Relaxed crystal structures

CaAu5In (I-4m2), relaxed in r2SCAN:
{"group": "I-4m2", "cell": {"a": 7.192, "c": 5.434}, "sites": [["Ca", "2a", 0, 0, 0], ["Au", "2c", 0, 0.5, 0.25], ["Au", "8g", 0.3048, 0.3048, 0], ["In", "2d", 0, 0.5, 0.75]]}

CaAuIn (P-62m), relaxed in r2SCAN:
{"group": "P-62m", "cell": {"a": 7.757, "c": 4.101}, "sites": [["Ca", "3g", 0.5944, 0, 0.5], ["In", "3f", 0.2571, 0, 0], ["Au", "2c", "1/3", "2/3", 0], ["Au", "1b", 0, 0, 0.5]]}

Ca2Au3In (R-3m), relaxed in r2SCAN:
{"group": "R-3m", "cell": {"a": 5.805, "c": 13.648}, "sites": [["Ca", "6c", 0, 0, 0.3748], ["In", "3a", 0, 0, 0], ["Au", "9d", 0.5, 0, 0.5]]}

Ca4Au3In (Im-3m), relaxed in r2SCAN:
{"group": "Im-3m", "cell": {"a": 7.329}, "sites": [["Ca", "8c", 0.25, 0.25, 0.25], ["Au", "6b", 0, 0.5, 0.5], ["In", "2a", 0, 0, 0]]}

Ca3Au2In (P4/mmm), relaxed in r2SCAN:
{"group": "P4/mmm", "cell": {"a": 3.602, "c": 11.582}, "sites": [["In", "1a", 0, 0, 0], ["Au", "2g", 0, 0, 0.3407], ["Ca", "2h", 0.5, 0.5, 0.1868], ["Ca", "1d", 0.5, 0.5, 0.5]]}

Ca3Au2In (Cmmm), relaxed in r2SCAN:
{"group": "Cmmm", "cell": {"a": 7.24, "b": 23.057, "c": 3.598}, "sites": [["In", "4g", 0.2205, 0, 0], ["Au", "8p", 0.2627, 0.1701, 0], ["Ca", "4j", 0, 0.0985, 0.5], ["Ca", "4j", 0, 0.4119, 0.5], ["Ca", "4j", 0, 0.2501, 0.5]]}
